Relaxed structures: Bi2Te2Se on phosphorene

In the stack, the two sheets are strained by up to about 3% to share a cell.

The stack (Bi22P48Se11Te22), relaxed in r2SCAN+rVV10:
103
Lattice="11.3078 0 0 0.4994 15.7272 0 0 0 26.8494" pbc="T T F"
P 5.32 0.218 6.988
P 10.972 0.219 6.998
P 5.129 2.401 6.992
P 10.782 2.401 6.976
P 1.633 2.839 6.995
P 7.287 2.841 6.997
P 1.445 5.021 6.984
P 7.096 5.023 6.996
P 3.602 5.461 6.998
P 9.253 5.462 6.99
P 3.411 7.644 6.998
P 9.067 7.644 6.993
P 5.569 8.085 6.985
P 11.224 8.083 6.992
P 5.379 10.267 6.993
P 11.034 10.265 6.999
P 1.884 10.704 6.995
P 7.538 10.705 6.972
P 1.692 12.888 6.987
P 7.347 12.888 6.995
P 3.852 13.325 6.981
P 9.506 13.325 6.991
P 3.659 15.508 6.974
P 9.313 15.508 6.995
P 2.497 0.213 9.074
P 8.15 0.217 9.095
P 2.296 2.402 9.097
P 7.957 2.404 9.096
P 4.46 2.836 9.092
P 10.123 2.84 9.073
P 4.269 5.023 9.101
P 9.921 5.023 9.083
P 0.773 5.46 9.077
P 6.434 5.462 9.096
P 0.578 7.644 9.09
P 6.24 7.647 9.08
P 2.744 8.082 9.099
P 8.401 8.083 9.089
P 2.551 10.269 9.095
P 8.198 10.268 9.068
P 4.716 10.703 9.096
P 10.364 10.703 9.097
P 4.516 12.893 9.082
P 10.168 12.889 9.091
P 1.031 13.322 9.088
P 6.68 13.321 9.097
P 0.831 15.51 9.098
P 6.48 15.511 9.091
Te 2.747 0.651 12.62
Te 9.983 2.067 12.618
Te 5.921 3.506 12.609
Te 1.859 4.93 12.612
Te 9.094 6.364 12.609
Te 5.021 7.791 12.612
Te 0.962 9.224 12.61
Te 8.205 10.654 12.621
Te 4.136 12.077 12.619
Te 11.376 13.513 12.621
Te 7.315 14.937 12.618
Bi 0.306 0.174 14.375
Bi 7.547 1.605 14.368
Bi 3.481 3.037 14.368
Bi 10.72 4.465 14.365
Bi 6.654 5.89 14.365
Bi 2.589 7.32 14.365
Bi 9.828 8.748 14.366
Bi 5.758 10.175 14.371
Bi 1.695 11.604 14.368
Bi 8.938 13.04 14.372
Bi 4.872 14.469 14.37
Se 5.139 1.118 16.23
Se 1.072 2.55 16.229
Se 8.313 3.981 16.225
Se 4.247 5.413 16.229
Se 11.484 6.837 16.228
Se 7.422 8.273 16.228
Se 3.354 9.703 16.226
Se 10.597 11.133 16.228
Se 6.528 12.561 16.226
Se 2.464 13.992 16.227
Se 9.707 15.423 16.228
Bi 2.728 0.646 18.088
Bi 9.97 2.075 18.089
Bi 5.903 3.506 18.089
Bi 1.836 4.934 18.088
Bi 9.08 6.364 18.089
Bi 5.012 7.793 18.089
Bi 0.944 9.223 18.09
Bi 8.186 10.653 18.089
Bi 4.119 12.084 18.09
Bi 11.359 13.513 18.09
Bi 7.293 14.944 18.089
Te 0.288 0.173 19.837
Te 7.529 1.603 19.837
Te 3.463 3.033 19.837
Te 10.704 4.463 19.837
Te 6.637 5.892 19.837
Te 2.571 7.322 19.837
Te 9.813 8.751 19.837
Te 5.746 10.182 19.837
Te 1.68 11.61 19.837
Te 8.923 13.04 19.837
Te 4.855 14.47 19.837
